Relaxed structures from a DFT study of these cases:
- HfCl4 adsorbed on a full inhibitor layer of bis(dimethylamino)dimethylsilane (bound by SiMe2(NMe2)2 → SiC6H17N2* + ½ H2; 2.0 per nm²) on bare Mo(110)
- the reaction HfCl4 → HfCl3* + Cl* at a full inhibitor layer of bis(dimethylamino)dimethylsilane (bound by SiMe2(NMe2)2 → SiC6H17N2* + ½ H2; 2.0 per nm²) on bare Mo(110)
- the reaction [C6H17N2Si]* + HfCl4 → Cl* + [C6H17N2Si]HfCl3* at a full inhibitor layer of bis(dimethylamino)dimethylsilane (bound by SiMe2(NMe2)2 → SiC6H17N2* + ½ H2; 2.0 per nm²) on bare Mo(110)
- HfCl4 adsorbed on a full inhibitor layer of bis(dimethylamino)dimethylsilane (bound by SiMe2(NMe2)2 → SiC6H17N2* + ½ H2; 2.0 per nm²), less one molecule per cell, on bare Mo(110)

They can include metastable forms and reference structures, such as a clean host or a free molecule. Learned potentials proposed many of the starting structures, and made any amorphous part.

A slab (C18Cl4H51HfMo88N6Si3), relaxed in r2SCAN+rVV10 with the first 44 atoms held:
171
Lattice="12.9631 0 0 -6.1003 11.8623 0 0 0 30" pbc="T T F"
Mo 6.482 0 6
Mo 9.15 0.539 6
Mo 11.819 1.078 6
Mo 1.525 1.618 6
Mo 4.194 2.157 6
Mo 6.863 2.696 6
Mo 9.532 3.235 6
Mo -0.762 3.774 6
Mo 1.906 4.314 6
Mo 4.575 4.853 6
Mo 7.244 5.392 6
Mo -3.05 5.931 6
Mo -0.381 6.47 6
Mo 2.288 7.01 6
Mo 4.957 7.549 6
Mo 7.625 8.088 6
Mo -2.669 8.627 6
Mo 0 9.166 6
Mo 2.669 9.706 6
Mo 5.338 10.245 6
Mo -4.957 10.784 6
Mo -2.288 11.323 6
Mo 0 0 8.223
Mo 2.669 0.539 8.223
Mo 5.338 1.078 8.223
Mo 8.007 1.618 8.223
Mo 10.676 2.157 8.223
Mo 0.381 2.696 8.223
Mo 3.05 3.235 8.223
Mo 5.719 3.774 8.223
Mo 8.388 4.314 8.223
Mo -1.906 4.853 8.223
Mo 0.763 5.392 8.223
Mo 3.431 5.931 8.223
Mo 6.1 6.47 8.223
Mo 8.769 7.01 8.223
Mo -1.525 7.549 8.223
Mo 1.144 8.088 8.223
Mo 3.813 8.627 8.223
Mo 6.482 9.166 8.223
Mo -3.813 9.706 8.223
Mo -1.144 10.245 8.223
Mo 1.525 10.784 8.223
Mo 4.194 11.323 8.223
Mo 6.872 2.687 10.429
Mo -0.379 6.457 10.445
Mo 2.26 7.022 10.423
Mo 5.361 10.235 10.439
Mo -4.972 10.796 10.438
Mo 6.479 0.003 10.461
Mo 9.164 0.544 10.473
Mo 11.812 1.075 10.467
Mo 1.545 1.627 10.467
Mo 4.2 2.157 10.459
Mo 9.519 3.233 10.474
Mo -0.787 3.76 10.463
Mo 1.911 4.321 10.472
Mo 4.559 4.85 10.456
Mo 7.256 5.405 10.477
Mo -3.043 5.943 10.475
Mo 4.941 7.541 10.467
Mo 7.633 8.097 10.474
Mo -2.677 8.619 10.482
Mo -0.008 9.164 10.46
Mo 2.671 9.715 10.458
Mo -2.288 11.311 10.462
Mo 5.649 3.8 12.537
Mo 2.682 0.569 12.568
Mo 5.326 1.093 12.591
Mo 7.978 1.649 12.622
Mo 0.372 2.695 12.559
Mo 8.412 4.345 12.587
Mo -1.927 4.829 12.587
Mo 0.808 5.369 12.551
Mo 3.462 5.906 12.627
Mo 6.118 6.518 12.624
Mo -1.49 7.508 12.647
Mo 1.17 8.055 12.56
Mo 3.816 8.603 12.565
Mo 6.486 9.178 12.571
Mo -3.758 9.708 12.638
Mo -1.153 10.297 12.637
Mo 1.541 10.717 12.627
Mo 4.147 11.324 12.611
Mo 6.857 11.854 12.582
Mo 10.714 2.117 12.743
Mo 2.99 3.186 12.759
Mo 8.716 7.046 12.759
C 4.948 5.331 14.322
H 5.554 4.345 14.425
C -2.661 10.039 14.631
C 3.088 10.949 14.595
H 5.69 6.085 14.715
H -1.563 10.302 14.721
H 1.995 10.671 14.702
H 8.776 3.628 14.922
H -2.274 5.515 14.944
H 5.699 11.53 14.909
H 5.839 1.644 15.025
N 7.926 1.698 15.006
H 0.811 3.069 15.005
N -1.391 7.433 15.033
H 0.716 7.426 15.141
H 7.724 9.526 15.064
H 3.581 10.124 15.125
H -0.074 1.047 15.165
N 10.827 1.555 15.183
H 7.036 3.577 15.237
H 1.196 4.794 15.244
H -0.526 5.538 15.195
N 8.639 7.598 15.227
H 3.827 7.659 15.19
H 6.598 8.166 15.198
H -3.135 10.872 15.167
H 6.585 0.071 15.347
N 2.841 3.493 15.298
H -0.01 9.031 15.344
C 11.932 0.606 15.469
Si 9.302 0.675 15.511
C 6.671 1.139 15.543
H 2.448 1.442 15.518
C 7.984 3.094 15.467
C -1.458 6.031 15.468
Si -2.775 8.448 15.546
C 1.431 3.78 15.567
C -0.128 7.975 15.589
C 7.557 8.563 15.559
H -0.966 3.212 15.717
H 4.141 1.873 15.754
Si 3.916 4.865 15.789
H 7.366 6.036 15.814
C 3.123 2.196 15.936
H 9.067 5.612 15.858
H 10.287 3.452 15.997
C 11.086 2.724 16.053
C 8.363 6.409 16.059
C 3.441 7.555 16.211
H 2.591 8.241 16.31
H 11.984 0.375 16.541
N 3.021 6.188 16.451
H 6.581 1.328 16.619
H 8.158 3.171 16.552
H 1.185 3.671 16.635
H -1.6 5.932 16.556
H 7.487 8.722 16.644
H -0.088 7.838 16.678
H 5.576 3.321 16.927
H 4.218 7.887 16.921
H 2.951 2.252 17.025
H 11.215 2.415 17.1
H 8.386 6.655 17.129
C 4.995 4.206 17.182
C 9.168 0.457 17.376
C -2.629 8.605 17.418
H 5.7 4.991 17.477
H 2.202 11.696 17.614
H -1.849 9.329 17.671
C 2.442 6.042 17.776
Cl -4.777 11.558 17.846
H 3.946 11.803 17.772
H 9.061 1.395 17.928
H 1.529 6.643 17.861
H -2.375 7.662 17.909
H -3.56 8.963 17.862
H 2.176 5.005 17.982
H 4.401 3.959 18.067
Cl 5.036 0.289 18.612
H 3.131 6.37 18.569
Hf 2.861 0.47 19.395
Cl 2.367 2.665 19.96
Cl -3.43 11.022 21.283

A slab (C18Cl4H51HfMo88N6Si3), relaxed in r2SCAN+rVV10 with the first 44 atoms held:
171
Lattice="12.9631 0 0 -6.1003 11.8623 0 0 0 30" pbc="T T F"
Mo 6.482 0 6
Mo 9.15 0.539 6
Mo 11.819 1.078 6
Mo 1.525 1.618 6
Mo 4.194 2.157 6
Mo 6.863 2.696 6
Mo 9.532 3.235 6
Mo -0.762 3.774 6
Mo 1.906 4.314 6
Mo 4.575 4.853 6
Mo 7.244 5.392 6
Mo -3.05 5.931 6
Mo -0.381 6.47 6
Mo 2.288 7.01 6
Mo 4.957 7.549 6
Mo 7.625 8.088 6
Mo -2.669 8.627 6
Mo 0 9.166 6
Mo 2.669 9.706 6
Mo 5.338 10.245 6
Mo -4.957 10.784 6
Mo -2.288 11.323 6
Mo 0 0 8.223
Mo 2.669 0.539 8.223
Mo 5.338 1.078 8.223
Mo 8.007 1.618 8.223
Mo 10.676 2.157 8.223
Mo 0.381 2.696 8.223
Mo 3.05 3.235 8.223
Mo 5.719 3.774 8.223
Mo 8.388 4.314 8.223
Mo -1.906 4.853 8.223
Mo 0.763 5.392 8.223
Mo 3.431 5.931 8.223
Mo 6.1 6.47 8.223
Mo 8.769 7.01 8.223
Mo -1.525 7.549 8.223
Mo 1.144 8.088 8.223
Mo 3.813 8.627 8.223
Mo 6.482 9.166 8.223
Mo -3.813 9.706 8.223
Mo -1.144 10.245 8.223
Mo 1.525 10.784 8.223
Mo 4.194 11.323 8.223
Mo 6.872 2.687 10.428
Mo -0.38 6.457 10.444
Mo 2.261 7.022 10.423
Mo 5.36 10.237 10.439
Mo -4.973 10.796 10.436
Mo 6.479 0.004 10.458
Mo 9.165 0.545 10.474
Mo 11.813 1.075 10.466
Mo 1.545 1.627 10.466
Mo 4.199 2.158 10.46
Mo 9.518 3.232 10.475
Mo -0.788 3.759 10.461
Mo 1.911 4.32 10.472
Mo 4.56 4.85 10.455
Mo 7.256 5.406 10.475
Mo -3.044 5.943 10.475
Mo 4.941 7.542 10.468
Mo 7.633 8.097 10.474
Mo -2.677 8.619 10.481
Mo -0.008 9.163 10.459
Mo 2.67 9.716 10.457
Mo -2.288 11.312 10.461
Mo 5.651 3.799 12.536
Mo 2.681 0.568 12.565
Mo 5.327 1.093 12.588
Mo 7.975 1.65 12.625
Mo 0.37 2.692 12.557
Mo 8.409 4.347 12.585
Mo -1.927 4.828 12.585
Mo 0.808 5.37 12.55
Mo 3.462 5.905 12.627
Mo 6.118 6.519 12.621
Mo -1.491 7.508 12.647
Mo 1.169 8.052 12.559
Mo 3.814 8.604 12.563
Mo 6.487 9.182 12.572
Mo -3.758 9.709 12.637
Mo -1.152 10.295 12.633
Mo 1.541 10.717 12.621
Mo 4.152 11.328 12.61
Mo 6.859 11.853 12.581
Mo 10.714 2.116 12.749
Mo 2.99 3.19 12.756
Mo 8.715 7.048 12.757
C 4.952 5.331 14.32
H 5.56 4.347 14.423
C -2.659 10.039 14.628
C 3.082 10.94 14.584
H 5.695 6.088 14.705
H -1.562 10.3 14.72
H 1.991 10.655 14.69
H 8.736 3.617 14.935
H -2.283 5.52 14.935
H 5.818 1.613 15.03
N 7.906 1.68 15.012
H 0.798 3.111 14.999
N -1.393 7.432 15.034
H 5.67 11.518 14.993
H 7.731 9.532 15.081
H 3.577 10.115 15.113
H -0.1 1.041 15.168
N 10.806 1.556 15.189
H 1.205 4.83 15.232
H -0.538 5.533 15.211
H 0.712 7.412 15.151
N 8.638 7.598 15.224
H 3.849 7.665 15.187
H 6.599 8.173 15.183
H -3.132 10.874 15.163
H 6.574 0.043 15.341
N 2.834 3.509 15.293
H 7.006 3.549 15.283
H -0.005 9.023 15.339
C 11.91 0.615 15.507
Si 9.287 0.661 15.507
C 6.653 1.11 15.544
H 2.414 1.464 15.51
C 7.962 3.071 15.488
C -1.471 6.031 15.469
Si -2.777 8.449 15.545
C 1.427 3.815 15.56
C -0.13 7.97 15.592
C 7.555 8.561 15.559
H 4.114 1.874 15.744
H -0.932 3.13 15.828
Si 3.921 4.87 15.788
H 9.043 5.597 15.821
H 7.351 6.054 15.831
C 3.099 2.208 15.929
H 10.329 3.522 15.855
C 11.045 2.735 16.05
C 8.361 6.405 16.051
C 3.455 7.566 16.205
H 2.602 8.251 16.294
N 3.038 6.2 16.452
H 11.973 0.438 16.588
H 6.56 1.292 16.622
H 8.159 3.136 16.57
H 1.181 3.716 16.63
H -1.628 5.935 16.556
H 7.475 8.704 16.646
H -0.095 7.841 16.682
H 5.536 3.288 16.948
H 4.225 7.904 16.92
H 2.931 2.265 17.019
H 11.01 2.465 17.115
H 8.42 6.639 17.124
C 4.989 4.2 17.184
C 9.154 0.413 17.368
C -2.632 8.61 17.418
H 5.722 4.965 17.461
H 2.197 11.634 17.59
H -1.869 9.352 17.669
C 2.451 6.058 17.774
Cl -4.787 11.523 17.813
H 3.939 11.764 17.757
H 9.03 1.336 17.941
H 1.531 6.651 17.85
H -2.355 7.673 17.909
H -3.571 8.946 17.863
H 2.193 5.02 17.986
H 4.389 3.993 18.075
H 3.132 6.398 18.568
Cl 4.985 0.311 18.654
Hf 2.795 0.48 19.392
Cl 2.258 2.675 19.913
Cl -3.523 11.056 21.293

A slab (C18Cl4H51HfMo88N6Si3), relaxed in r2SCAN+rVV10 with the first 44 atoms held:
171
Lattice="12.9631 0 0 -6.1003 11.8623 0 0 0 30" pbc="T T F"
Mo 6.482 0 6
Mo 9.15 0.539 6
Mo 11.819 1.078 6
Mo 1.525 1.618 6
Mo 4.194 2.157 6
Mo 6.863 2.696 6
Mo 9.532 3.235 6
Mo -0.762 3.774 6
Mo 1.906 4.314 6
Mo 4.575 4.853 6
Mo 7.244 5.392 6
Mo -3.05 5.931 6
Mo -0.381 6.47 6
Mo 2.288 7.01 6
Mo 4.957 7.549 6
Mo 7.625 8.088 6
Mo -2.669 8.627 6
Mo 0 9.166 6
Mo 2.669 9.706 6
Mo 5.338 10.245 6
Mo -4.957 10.784 6
Mo -2.288 11.323 6
Mo 0 0 8.223
Mo 2.669 0.539 8.223
Mo 5.338 1.078 8.223
Mo 8.007 1.618 8.223
Mo 10.676 2.157 8.223
Mo 0.381 2.696 8.223
Mo 3.05 3.235 8.223
Mo 5.719 3.774 8.223
Mo 8.388 4.314 8.223
Mo -1.906 4.853 8.223
Mo 0.763 5.392 8.223
Mo 3.431 5.931 8.223
Mo 6.1 6.47 8.223
Mo 8.769 7.01 8.223
Mo -1.525 7.549 8.223
Mo 1.144 8.088 8.223
Mo 3.813 8.627 8.223
Mo 6.482 9.166 8.223
Mo -3.813 9.706 8.223
Mo -1.144 10.245 8.223
Mo 1.525 10.784 8.223
Mo 4.194 11.323 8.223
Mo 11.805 1.091 10.424
Mo 1.539 1.611 10.442
Mo -0.783 3.761 10.44
Mo -0.374 6.46 10.446
Mo 2.277 7.02 10.442
Mo -4.954 10.772 10.391
Mo 6.498 0.007 10.478
Mo 9.169 0.554 10.492
Mo 4.201 2.16 10.458
Mo 6.845 2.699 10.453
Mo 9.512 3.24 10.463
Mo 1.915 4.328 10.453
Mo 4.57 4.86 10.471
Mo 7.256 5.401 10.475
Mo -3.049 5.939 10.464
Mo 4.94 7.537 10.482
Mo 7.615 8.077 10.483
Mo -2.677 8.611 10.473
Mo 0.002 9.166 10.465
Mo 2.673 9.713 10.469
Mo 5.342 10.241 10.462
Mo -2.274 11.325 10.475
Mo 0.817 5.403 12.521
Mo 2.663 0.544 12.56
Mo 8.061 1.581 12.647
Mo 0.387 2.655 12.564
Mo 3.026 3.267 12.583
Mo 5.747 3.758 12.577
Mo 8.39 4.31 12.569
Mo -1.919 4.847 12.563
Mo -1.495 7.489 12.607
Mo 1.152 8.107 12.588
Mo 3.795 8.645 12.57
Mo 6.494 9.178 12.594
Mo -3.777 9.696 12.618
Mo -1.151 10.299 12.63
Mo 1.494 10.8 12.634
Mo 4.288 11.339 12.635
Mo -6.07 11.828 12.557
Mo 5.307 1.079 12.718
Mo 10.719 2.174 12.719
Mo 3.443 5.906 12.717
Mo 6.045 6.497 12.667
Mo 8.698 7.02 12.734
C 8.149 0.344 14.555
C -2.59 9.846 14.562
H 1.908 11.078 14.62
H 4.617 3.505 14.749
H 6.449 3.467 14.667
C 4.547 6.262 14.717
H 2.722 8.286 14.744
H -1.516 10.164 14.693
H -2.271 5.322 14.806
H 5.464 5.64 14.816
H 4.904 7.31 14.81
Cl 1.262 3.064 14.859
N -1.367 7.23 14.947
H 9.161 0.438 14.973
H 0.735 7.163 14.984
Hf -0.254 0.859 15.118
N 5.488 1.603 15.052
H -0.501 5.311 15.062
N 8.681 7.483 15.11
H 7.817 9.45 15.053
H -3.143 10.636 15.083
Cl 10.934 2.575 15.211
C 5.54 3.065 15.169
H 6.661 8.117 15.206
H 0.052 8.79 15.17
H 3.397 1.695 15.315
C -1.436 5.813 15.328
C -0.079 7.746 15.449
Si -2.717 8.27 15.488
C 7.645 8.476 15.519
H 9.028 5.436 15.567
H 7.354 5.951 15.638
H 4.117 0.131 15.714
H 8.367 3.27 15.695
H 3.897 9.241 15.694
C 4.257 1.201 15.766
C 2.957 8.679 15.753
Si 6.937 0.839 15.875
C 8.378 6.25 15.865
H 2.171 9.403 15.986
H 5.602 3.399 16.21
H -0.136 10.45 16.154
Cl 5.091 11.289 16.323
H -1.594 5.667 16.407
Si 3.92 6.189 16.513
H 0.017 7.632 16.536
H 1.128 5.623 16.574
H 7.63 8.615 16.607
Cl 1.46 0.153 16.667
N 2.947 7.603 16.71
H 4.297 1.498 16.822
C 8.204 3.164 16.77
C 0.239 11.213 16.833
H 8.457 6.41 16.948
N 7.541 1.918 17.071
H 7.61 4.022 17.119
N 2.989 4.895 17.193
H 9.184 3.219 17.261
H 1.08 4.02 17.315
C -2.594 8.471 17.346
C 1.553 5.006 17.358
H 5.974 7.235 17.422
H 1.091 10.788 17.369
H 6.133 5.486 17.552
C 5.427 6.314 17.636
H -1.653 8.965 17.602
H -0.549 11.431 17.553
H -3.395 9.117 17.712
H -2.635 7.529 17.899
H 3.071 2.958 18.002
H 4.608 3.832 18.035
C 3.53 3.944 18.144
C 2.655 8.047 18.061
H 1.635 8.45 18.131
H 1.287 5.455 18.33
H 3.348 8.83 18.401
C 7.385 1.755 18.504
H 5.104 6.358 18.68
H 6.873 0.83 18.752
H 2.727 7.211 18.759
H 6.807 2.587 18.934
H 8.364 1.747 19
H 3.333 4.25 19.185

A slab (C18Cl4H51HfMo88N6Si3), relaxed in r2SCAN+rVV10 with the first 44 atoms held:
171
Lattice="12.9631 0 0 -6.1003 11.8623 0 0 0 30" pbc="T T F"
Mo 6.482 0 6
Mo 9.15 0.539 6
Mo 11.819 1.078 6
Mo 1.525 1.618 6
Mo 4.194 2.157 6
Mo 6.863 2.696 6
Mo 9.532 3.235 6
Mo -0.762 3.774 6
Mo 1.906 4.314 6
Mo 4.575 4.853 6
Mo 7.244 5.392 6
Mo -3.05 5.931 6
Mo -0.381 6.47 6
Mo 2.288 7.01 6
Mo 4.957 7.549 6
Mo 7.625 8.088 6
Mo -2.669 8.627 6
Mo 0 9.166 6
Mo 2.669 9.706 6
Mo 5.338 10.245 6
Mo -4.957 10.784 6
Mo -2.288 11.323 6
Mo 0 0 8.223
Mo 2.669 0.539 8.223
Mo 5.338 1.078 8.223
Mo 8.007 1.618 8.223
Mo 10.676 2.157 8.223
Mo 0.381 2.696 8.223
Mo 3.05 3.235 8.223
Mo 5.719 3.774 8.223
Mo 8.388 4.314 8.223
Mo -1.906 4.853 8.223
Mo 0.763 5.392 8.223
Mo 3.431 5.931 8.223
Mo 6.1 6.47 8.223
Mo 8.769 7.01 8.223
Mo -1.525 7.549 8.223
Mo 1.144 8.088 8.223
Mo 3.813 8.627 8.223
Mo 6.482 9.166 8.223
Mo -3.813 9.706 8.223
Mo -1.144 10.245 8.223
Mo 1.525 10.784 8.223
Mo 4.194 11.323 8.223
Mo 11.798 1.09 10.423
Mo 4.219 2.151 10.434
Mo 1.916 4.33 10.447
Mo -0.382 6.473 10.435
Mo 2.27 7.018 10.447
Mo -4.963 10.78 10.395
Mo 9.161 0.552 10.485
Mo 1.543 1.621 10.455
Mo 6.847 2.697 10.452
Mo 9.515 3.237 10.465
Mo -0.767 3.763 10.465
Mo 4.574 4.863 10.457
Mo 7.261 5.399 10.473
Mo -3.044 5.938 10.466
Mo 4.939 7.537 10.478
Mo 7.619 8.08 10.479
Mo -2.683 8.616 10.476
Mo -0.002 9.164 10.471
Mo 2.67 9.706 10.464
Mo 5.342 10.237 10.451
Mo -2.276 11.322 10.477
Mo 0.4 11.858 10.48
Mo 3.053 3.28 12.54
Mo 0.847 5.38 12.546
Mo 2.667 0.559 12.568
Mo 8.06 1.574 12.649
Mo 0.367 2.621 12.598
Mo 5.741 3.768 12.575
Mo 8.398 4.302 12.57
Mo -1.931 4.848 12.563
Mo 6.053 6.494 12.649
Mo -1.492 7.486 12.617
Mo 1.143 8.092 12.589
Mo 3.801 8.649 12.565
Mo 6.493 9.194 12.594
Mo -3.775 9.698 12.624
Mo -1.162 10.301 12.646
Mo 1.492 10.804 12.642
Mo 4.267 11.331 12.611
Mo -6.061 11.839 12.563
Mo 5.299 1.08 12.708
Mo 10.72 2.154 12.737
Mo 3.472 5.949 12.717
Mo 8.691 7.028 12.726
Cl 1.474 3.788 14.499
C 8.091 0.355 14.587
H 4.698 3.58 14.637
C -2.644 9.85 14.594
H 1.872 11.088 14.643
H 6.526 3.448 14.699
C 4.491 6.343 14.734
H 2.399 8.225 14.736
H -1.565 10.148 14.718
H -2.365 5.294 14.781
H 5.459 5.794 14.821
H 4.77 7.412 14.833
H 9.1 0.467 15.006
N 5.444 1.643 15.034
N -1.452 7.199 14.966
H 7.772 9.44 15.05
Hf 12.38 0.594 15.12
C 5.568 3.103 15.137
H -0.609 5.28 15.13
H 0.638 7.087 15.091
N 8.619 7.472 15.109
H -3.183 10.643 15.128
H 3.358 1.86 15.234
H 6.601 8.119 15.178
H -0.013 8.725 15.247
Cl 10.98 2.543 15.305
C -1.554 5.782 15.346
H 8.924 5.411 15.53
C -0.176 7.685 15.522
Si -2.785 8.258 15.496
C 7.584 8.465 15.51
H 3.679 9.179 15.49
H 3.971 0.249 15.639
C 4.174 1.311 15.708
H 7.271 5.97 15.668
C 2.742 8.647 15.701
H 8.408 3.197 15.759
Si 6.853 0.841 15.882
C 8.308 6.239 15.862
H 2.015 9.404 15.998
H -0.225 10.452 16.124
H 5.551 3.454 16.175
H -1.772 5.642 16.415
Si 3.866 6.239 16.533
Cl 5.135 10.854 16.452
Cl 1.266 0.768 16.609
H -0.137 7.574 16.613
H 7.549 8.593 16.599
H 1.096 5.634 16.721
N 2.836 7.618 16.701
H 4.201 1.597 16.767
C 8.181 3.114 16.824
C 0.102 11.224 16.817
H 8.429 6.384 16.943
N 7.46 1.895 17.104
H 7.599 3.998 17.126
H 1.126 3.937 17.232
N 2.994 4.919 17.243
H 9.132 3.144 17.371
C 1.553 4.931 17.411
H 5.88 7.37 17.427
C -2.667 8.445 17.359
H 0.92 10.808 17.412
H -0.732 11.444 17.485
H 6.094 5.629 17.597
H -1.763 9.005 17.612
C 5.363 6.437 17.658
H -3.51 9.021 17.747
H -2.63 7.496 17.901
H 4.672 3.913 18.04
C 2.474 8.052 18.039
H 3.16 2.998 18.073
H 1.424 8.373 18.081
C 3.596 3.997 18.186
H 1.276 5.229 18.436
H 3.094 8.888 18.389
C 7.195 1.77 18.524
H 5.031 6.492 18.699
H 2.591 7.228 18.746
H 6.642 0.863 18.754
H 6.611 2.626 18.897
H 8.135 1.747 19.091
H 3.426 4.311 19.229

A slab (C18Cl4H51HfMo88N6Si3), relaxed in r2SCAN+rVV10 with the first 44 atoms held:
171
Lattice="12.9631 0 0 -6.1003 11.8623 0 0 0 30" pbc="T T F"
Mo 6.482 0 6
Mo 9.15 0.539 6
Mo 11.819 1.078 6
Mo 1.525 1.618 6
Mo 4.194 2.157 6
Mo 6.863 2.696 6
Mo 9.532 3.235 6
Mo -0.762 3.774 6
Mo 1.906 4.314 6
Mo 4.575 4.853 6
Mo 7.244 5.392 6
Mo -3.05 5.931 6
Mo -0.381 6.47 6
Mo 2.288 7.01 6
Mo 4.957 7.549 6
Mo 7.625 8.088 6
Mo -2.669 8.627 6
Mo 0 9.166 6
Mo 2.669 9.706 6
Mo 5.338 10.245 6
Mo -4.957 10.784 6
Mo -2.288 11.323 6
Mo 0 0 8.223
Mo 2.669 0.539 8.223
Mo 5.338 1.078 8.223
Mo 8.007 1.618 8.223
Mo 10.676 2.157 8.223
Mo 0.381 2.696 8.223
Mo 3.05 3.235 8.223
Mo 5.719 3.774 8.223
Mo 8.388 4.314 8.223
Mo -1.906 4.853 8.223
Mo 0.763 5.392 8.223
Mo 3.431 5.931 8.223
Mo 6.1 6.47 8.223
Mo 8.769 7.01 8.223
Mo -1.525 7.549 8.223
Mo 1.144 8.088 8.223
Mo 3.813 8.627 8.223
Mo 6.482 9.166 8.223
Mo -3.813 9.706 8.223
Mo -1.144 10.245 8.223
Mo 1.525 10.784 8.223
Mo 4.194 11.323 8.223
Mo 11.79 1.081 10.42
Mo 1.552 1.63 10.437
Mo 4.221 2.161 10.445
Mo 1.917 4.334 10.445
Mo -0.38 6.472 10.435
Mo -4.951 10.777 10.379
Mo 9.162 0.539 10.506
Mo 6.848 2.684 10.464
Mo 9.508 3.226 10.468
Mo -0.774 3.766 10.454
Mo 4.576 4.862 10.452
Mo 7.255 5.389 10.471
Mo -3.053 5.937 10.462
Mo 2.284 7.029 10.467
Mo 4.941 7.537 10.471
Mo 7.618 8.081 10.473
Mo -2.676 8.616 10.472
Mo 0.006 9.167 10.475
Mo 2.672 9.716 10.478
Mo 5.334 10.226 10.458
Mo -2.27 11.326 10.474
Mo 0.402 11.86 10.49
Mo 3.029 3.316 12.536
Mo 0.822 5.387 12.535
Mo -6.035 11.845 12.498
Mo 2.669 0.566 12.557
Mo 0.354 2.624 12.588
Mo 5.726 3.802 12.604
Mo 8.377 4.291 12.566
Mo -1.938 4.845 12.559
Mo 6.058 6.492 12.622
Mo -1.497 7.489 12.606
Mo 1.135 8.115 12.601
Mo 3.823 8.582 12.616
Mo 6.539 9.182 12.571
Mo -3.769 9.698 12.609
Mo -1.168 10.308 12.647
Mo 5.266 1.097 12.708
Mo 8.036 1.572 12.684
Mo 10.702 2.154 12.71
Mo 3.424 5.991 12.731
Mo 8.699 7.011 12.715
Mo 1.477 10.809 12.675
Mo 4.316 11.269 12.691
H 4.617 3.675 14.539
Cl 1.407 3.798 14.508
C -2.645 9.84 14.587
C 7.86 0.428 14.661
H 6.434 3.43 14.707
C 4.259 6.838 14.695
H -1.57 10.152 14.711
H 1.744 11.159 14.732
H -2.348 5.279 14.769
H 5.352 6.551 14.754
H 4.306 7.964 14.751
N -1.446 7.19 14.937
Hf 12.373 0.699 14.961
N 5.237 1.699 15.039
H 0.662 7.133 15.01
H 7.797 9.43 14.969
H 8.852 0.648 15.069
H 3.139 1.935 15.112
C 5.434 3.154 15.098
H -0.595 5.279 15.14
N 8.625 7.458 15.077
H 6.612 8.118 15.138
H -3.193 10.623 15.124
H -0.042 8.744 15.247
Cl 10.842 2.539 15.295
C -1.544 5.779 15.334
Cl 4.68 10.794 15.339
H 8.922 5.399 15.521
C -0.168 7.688 15.477
Si -2.778 8.242 15.477
C 7.598 8.468 15.454
H 2.519 8.968 15.47
H 3.725 0.352 15.641
H 7.265 5.949 15.606
C 3.93 1.416 15.66
H 8.25 3.165 15.797
C 8.296 6.229 15.831
Si 6.598 0.887 15.937
H 5.369 3.551 16.112
H -0.501 10.498 16.261
H -1.778 5.656 16.402
H 7.569 8.627 16.538
Si 3.852 6.587 16.567
H -0.094 7.522 16.558
C 2.364 8.904 16.55
Cl 1.016 0.288 16.69
H 3.896 1.759 16.703
H 1.366 9.288 16.762
C 8.028 3.1 16.865
H 1.481 5.052 16.906
H 8.396 6.381 16.914
C -0.221 11.326 16.908
N 2.473 7.541 17.026
H 3.076 9.579 17.047
H 2.162 3.429 17.124
N 7.202 1.952 17.156
H 7.531 4.033 17.171
N 3.555 5.02 17.253
H 5.402 8.348 17.306
C -2.676 8.4 17.344
H 8.987 3.046 17.396
H 6.259 6.815 17.424
C 2.225 4.472 17.451
H -1.103 11.602 17.488
C 5.289 7.289 17.555
H -1.757 8.922 17.62
H 0.539 10.963 17.602
H -3.504 9.002 17.726
H -2.684 7.443 17.872
H 5.508 4.755 18.014
H 4.468 3.335 18.121
C 4.484 4.429 18.195
C 2.117 7.505 18.437
H 1.953 4.491 18.518
C 7.021 1.794 18.586
H 5.034 7.229 18.618
H 1.046 7.713 18.567
H 6.3 1.015 18.82
H 2.327 6.533 18.879
H 6.658 2.728 19.034
H 2.666 8.266 19.016
H 7.97 1.545 19.082
H 4.229 4.683 19.238
